Relaxed surfaces of AgLa3GeSe7 (P63)

Miller indices refer to the conventional cell with roughly a = 10.9 Å, c = 6.1 Å. A slab's termination, or an adsorbate's site, needn't be the most stable one. Unless it was free, the lattice is the bulk crystal's, which may come from another functional.

A (10-10) slab (2 Ag, 2 Ge, 6 La and 14 Se atoms), relaxed in RPBE with the first 10 atoms held:
24
Lattice="6.2595 0 0 0 11.0543 0 0 0 24.8328" pbc="T T F"
Se 0.177 3.528 10.769
La 3.423 8.77 11.205
Se 1.837 0.365 11.403
Se 0.177 7.953 11.509
Ag 0.011 5.527 12.416
Ag 3.141 5.527 12.416
Se 3.307 3.101 13.324
Se 4.967 10.689 13.43
La 0.293 2.284 13.628
Se 3.307 7.526 14.064
Se 1.723 1.755 7.803
Se 1.817 8.885 8.445
Ge 0.888 11.041 9.153
La 0.478 6.242 9.292
Se 4.778 10.952 9.315
Se 3.452 5.819 9.707
La 3.378 2.567 10.138
La 0.248 8.487 14.695
Se 0.322 5.235 15.126
Se 1.649 0.102 15.518
La 3.608 4.813 15.541
Ge 4.018 0.014 15.68
Se 4.947 2.17 16.388
Se 4.853 9.299 17.03

A (10-10) slab with H added as an adsorbate (2 Ag, 2 Ge, 1 H, 6 La and 14 Se atoms, net moment 1 μB), relaxed in RPBE with the first 15 atoms held:
25
Lattice="6.2595 0 0 0 11.0543 0 0 0 24.8328" pbc="T T F"
Se 1.723 1.755 6.553
Se 1.817 8.885 7.195
Ge 0.888 11.041 7.903
La 0.478 6.242 8.042
Se 4.778 10.952 8.065
Se 3.452 5.819 8.457
La 3.378 2.567 8.888
Se 0.177 3.528 9.519
La 3.423 8.77 9.955
Se 1.837 0.365 10.153
Se 0.177 7.953 10.259
Ag 0.011 5.527 11.166
Ag 3.141 5.527 11.166
Se 3.307 3.101 12.074
Se 4.967 10.689 12.18
La 0.28 2.172 12.487
Se 3.33 7.498 12.842
La 0.29 8.39 13.322
Se 0.356 5.214 13.839
La 3.643 4.782 14.327
Se 1.543 11.005 14.283
Ge 3.984 0.022 14.511
Se 4.951 2.265 15.246
Se 4.75 8.684 15.837
H 5.711 9.386 16.726

A (10-10) slab with H added as an adsorbate (2 Ag, 2 Ge, 1 H, 6 La and 14 Se atoms, net moment 0.3 μB), relaxed in RPBE with the first 15 atoms held:
25
Lattice="6.2595 0 0 0 11.0543 0 0 0 24.8328" pbc="T T F"
Se 1.723 1.755 6.553
Se 1.817 8.885 7.195
Ge 0.888 11.041 7.903
La 0.478 6.242 8.042
Se 4.778 10.952 8.065
Se 3.452 5.819 8.457
La 3.378 2.567 8.888
Se 0.177 3.528 9.519
La 3.423 8.77 9.955
Se 1.837 0.365 10.153
Se 0.177 7.953 10.259
Ag 0.011 5.527 11.166
Ag 3.141 5.527 11.166
Se 3.307 3.101 12.074
Se 4.967 10.689 12.18
La 0.22 2.248 12.406
Se 3.301 7.464 12.853
La 0.155 8.306 13.388
Se 0.342 5.212 13.821
Se 1.72 11.01 14.124
La 3.651 4.78 14.332
Ge 4.297 11.011 14.628
Se 5.166 2.314 15.216
H 1.306 0.167 15.528
Se 5.135 9.064 15.878

A (10-10) slab with H added as an adsorbate (2 Ag, 2 Ge, 1 H, 6 La and 14 Se atoms, net moment 1 μB), relaxed in RPBE with the first 15 atoms held:
25
Lattice="6.2595 0 0 0 11.0543 0 0 0 24.8328" pbc="T T F"
Se 1.723 1.755 6.553
Se 1.817 8.885 7.195
Ge 0.888 11.041 7.903
La 0.478 6.242 8.042
Se 4.778 10.952 8.065
Se 3.452 5.819 8.457
La 3.378 2.567 8.888
Se 0.177 3.528 9.519
La 3.423 8.77 9.955
Se 1.837 0.365 10.153
Se 0.177 7.953 10.259
Ag 0.011 5.527 11.166
Ag 3.141 5.527 11.166
Se 3.307 3.101 12.074
Se 4.967 10.689 12.18
La 0.378 2.268 12.793
Se 3.184 7.459 12.871
La 0.165 8.285 13.365
Se 0.069 5.25 13.875
Se 1.618 10.839 14.322
La 3.184 4.603 14.413
Ge 3.998 11.012 14.427
H 1.728 2.945 14.476
Se 4.823 2.046 15.306
Se 4.942 9.299 15.808

A (10-10) slab with H added as an adsorbate (2 Ag, 2 Ge, 1 H, 6 La and 14 Se atoms, net moment 1 μB), relaxed in RPBE with the first 15 atoms held:
25
Lattice="6.2595 0 0 0 11.0543 0 0 0 24.8328" pbc="T T F"
Se 1.723 1.755 6.553
Se 1.817 8.885 7.195
Ge 0.888 11.041 7.903
La 0.478 6.242 8.042
Se 4.778 10.952 8.065
Se 3.452 5.819 8.457
La 3.378 2.567 8.888
Se 0.177 3.528 9.519
La 3.423 8.77 9.955
Se 1.837 0.365 10.153
Se 0.177 7.953 10.259
Ag 0.011 5.527 11.166
Ag 3.141 5.527 11.166
Se 3.307 3.101 12.074
Se 4.967 10.689 12.18
La 0.306 2.236 12.474
Se 3.304 7.524 12.823
La 0.277 8.357 13.384
Se 0.304 5.203 13.81
Se 1.652 11.029 14.345
Ge 4.033 0.002 14.413
La 3.581 4.846 14.466
Se 5.001 2.073 15.17
Se 4.961 9.325 15.782
H 2.619 5.421 16.3

A (10-10) slab (2 Ag, 2 Ge, 6 La and 14 Se atoms), relaxed in RPBE with the first 15 atoms held:
24
Lattice="6.2595 0 0 0 11.0543 0 0 0 24.8328" pbc="T T F"
Se 1.723 1.755 6.553
Se 1.817 8.885 7.195
Ge 0.888 11.041 7.903
La 0.478 6.242 8.042
Se 4.778 10.952 8.065
Se 3.452 5.819 8.457
La 3.378 2.567 8.888
Se 0.177 3.528 9.519
La 3.423 8.77 9.955
Se 1.837 0.365 10.153
Se 0.177 7.953 10.259
Ag 0.011 5.527 11.166
Ag 3.141 5.527 11.166
Se 3.307 3.101 12.074
Se 4.967 10.689 12.18
La 0.304 2.184 12.463
Se 3.306 7.466 12.855
La 0.245 8.438 13.43
Se 0.313 5.196 13.887
Se 1.659 0.034 14.313
La 3.603 4.782 14.298
Ge 4.031 11.026 14.451
Se 4.944 2.121 15.173
Se 4.857 9.243 15.78
